Relaxed surfaces of SiCu5AsS7 (P21)

Miller indices refer to the conventional cell with roughly a = 6.4 Å, b = 6.1 Å, c = 13.2 Å, beta = 104.0°. A slab's termination, or an adsorbate's site, needn't be the most stable one. Unless it was free, the lattice is the bulk crystal's, which may come from another functional.

A (101) slab (6 As, 30 Cu, 42 S and 6 Si atoms), relaxed in r2SCAN:
84
Lattice="6.0903 0 0 0 16.0608 0 0 0 28.8218" pbc="T T F"
S 0.699 4.008 7.044
S 3.757 1.686 7.295
Cu 2.789 3.672 7.652
S 0.733 13.955 7.718
Cu 5.846 2.177 7.91
S 3.803 11.604 7.991
S 0.703 7.386 8.332
Cu 2.825 13.577 8.384
Cu 5.896 12.069 8.505
S 3.831 5.368 8.579
As 0.006 5.33 8.674
Cu 2.78 7.245 9.013
Si 3.234 1.068 9.211
S 0.97 0.954 9.34
Si 0.199 14.968 9.459
S 4.024 15.108 9.505
S 0.838 10.659 9.821
As 3.078 10.775 9.908
Cu 0.073 8.548 10.17
S 3.888 8.696 10.201
Cu 2.997 4.442 10.486
S 0.756 4.484 10.64
S 3.777 2.275 10.857
Cu 6.049 2.387 10.878
S 0.741 14.176 11.339
Cu 3.022 14.144 11.355
Cu 0.002 11.959 11.487
S 3.836 12.047 11.598
S 0.784 7.78 12.178
Cu 3.047 7.847 12.173
S 3.76 5.632 12.376
Cu 6.046 5.68 12.396
Cu 3.015 1.449 12.864
S 0.737 1.588 12.901
S 3.811 15.403 13.086
Cu 6.056 15.477 13.086
S 0.764 11.213 13.538
Cu 3.023 11.186 13.545
As 0.009 9.116 13.804
S 3.866 9.114 13.872
S 0.927 4.776 14.321
Si 3.19 4.87 14.257
S 3.972 2.824 14.501
Si 0.145 2.73 14.565
S 0.821 14.546 14.95
As 3.055 14.544 15.017
S 3.809 12.447 15.284
Cu 6.068 12.474 15.276
Cu 3.011 8.183 15.736
S 0.766 8.257 15.735
S 3.782 6.011 15.921
Cu 6.06 6.15 15.957
Cu 3.001 1.919 16.425
S 0.714 1.967 16.446
Cu 0.002 15.813 16.649
S 3.83 15.88 16.644
S 0.791 11.613 17.224
Cu 3.047 11.701 17.334
S 3.786 9.484 17.483
Cu 6.067 9.516 17.467
Cu 3.004 5.212 17.944
S 0.731 5.325 17.965
S 3.801 3.115 18.181
Cu 6.042 3.157 18.336
S 0.843 14.964 18.621
Cu 3.118 15.112 18.651
As 0.033 12.886 18.913
S 3.883 13.001 19.001
S 0.979 8.552 19.316
Si 3.244 8.693 19.363
S 4.015 6.645 19.482
Si 0.188 6.532 19.611
Cu 5.826 0.354 19.809
As 3.051 2.269 20.148
S 0.786 2.231 20.242
Cu 2.851 11.591 20.317
Cu 5.87 10.084 20.438
S 3.748 0.213 20.489
S 0.758 12.056 20.83
Cu 2.8 5.423 20.911
S 3.778 9.705 21.104
Cu 5.834 3.927 21.17
S 0.712 5.913 21.527
S 3.744 3.591 21.778

A (10-3) slab (6 As, 30 Cu, 42 S and 6 Si atoms), relaxed in r2SCAN:
84
Lattice="6.0903 0 0 0 20.4227 0 0 0 26.3819" pbc="T T F"
S 0.715 2.29 6.966
Cu 2.798 2.537 7.647
S 0.705 19.173 7.62
S 3.788 4.528 7.774
S 3.838 0.684 8.22
Cu 5.874 3.915 8.176
S 0.999 15.563 8.159
Cu 2.778 19.187 8.309
As 0.015 0.711 8.352
S 0.675 11.95 8.849
Si 2.838 15.681 9.035
S 3.939 17.448 9.006
Cu 0.153 17.51 9.043
S 0.669 8.535 9.347
Cu 2.781 12.144 9.448
S 3.987 13.98 9.378
Cu 0.167 14.023 9.664
As 3.048 4.791 9.838
S 0.805 4.906 9.843
Cu 2.786 8.488 9.979
Si 0.187 10.394 10.141
Cu 3.014 1.156 10.302
S 3.953 10.408 10.299
S 0.755 1.143 10.457
S 3.866 6.715 10.66
Cu 0.023 6.833 10.72
Cu 6.064 3.213 11.125
S 3.797 3.152 11.185
Cu 3.066 17.837 11.153
S 0.807 17.893 11.182
Cu 3.055 14.333 11.471
S 3.818 19.944 11.74
S 0.804 14.306 11.802
Cu 6.073 19.927 11.824
S 0.907 10.695 12.227
Si 3.166 10.733 12.332
S 3.907 16.201 12.514
As 0.051 16.285 12.543
Cu 3.017 7.071 12.731
S 0.735 7.065 12.875
S 3.749 12.641 13.02
Cu 6.041 12.627 13.104
Cu 2.996 3.537 13.278
S 0.704 3.524 13.362
S 3.78 9.1 13.506
Cu 6.062 9.094 13.651
As 3.096 20.302 13.839
S 0.862 20.386 13.868
Si 0.121 5.432 14.05
S 3.952 5.469 14.155
S 3.849 1.858 14.58
S 0.772 16.643 14.642
Cu 3.028 16.66 14.558
Cu 0.01 1.831 14.911
S 0.752 13.012 15.197
Cu 0.02 18.75 15.228
S 3.852 18.695 15.2
Cu 3.019 12.951 15.257
Cu 3.069 9.331 15.662
S 0.821 9.449 15.722
S 3.8 15.022 15.925
S 0.908 5.756 16.083
Cu 6.059 15.009 16.08
Si 3.232 5.771 16.241
Cu 5.831 7.676 16.403
S 3.85 11.258 16.539
As 0.003 11.373 16.544
Cu 3.212 2.141 16.718
Cu 5.827 4.021 16.934
S 0.942 2.185 17.004
S 3.715 7.629 17.035
Si 5.883 0.483 17.347
Cu 3.199 19.077 17.339
S 0.894 19.139 17.376
S 3.72 4.214 17.532
As 3.06 15.454 18.029
Cu 5.824 17.4 18.073
S 4.044 0.601 18.223
Cu 2.829 12.25 18.206
S 0.792 15.481 18.162
S 0.742 11.636 18.608
Cu 5.843 13.627 18.735
S 3.75 17.414 18.761
S 3.76 13.874 19.416
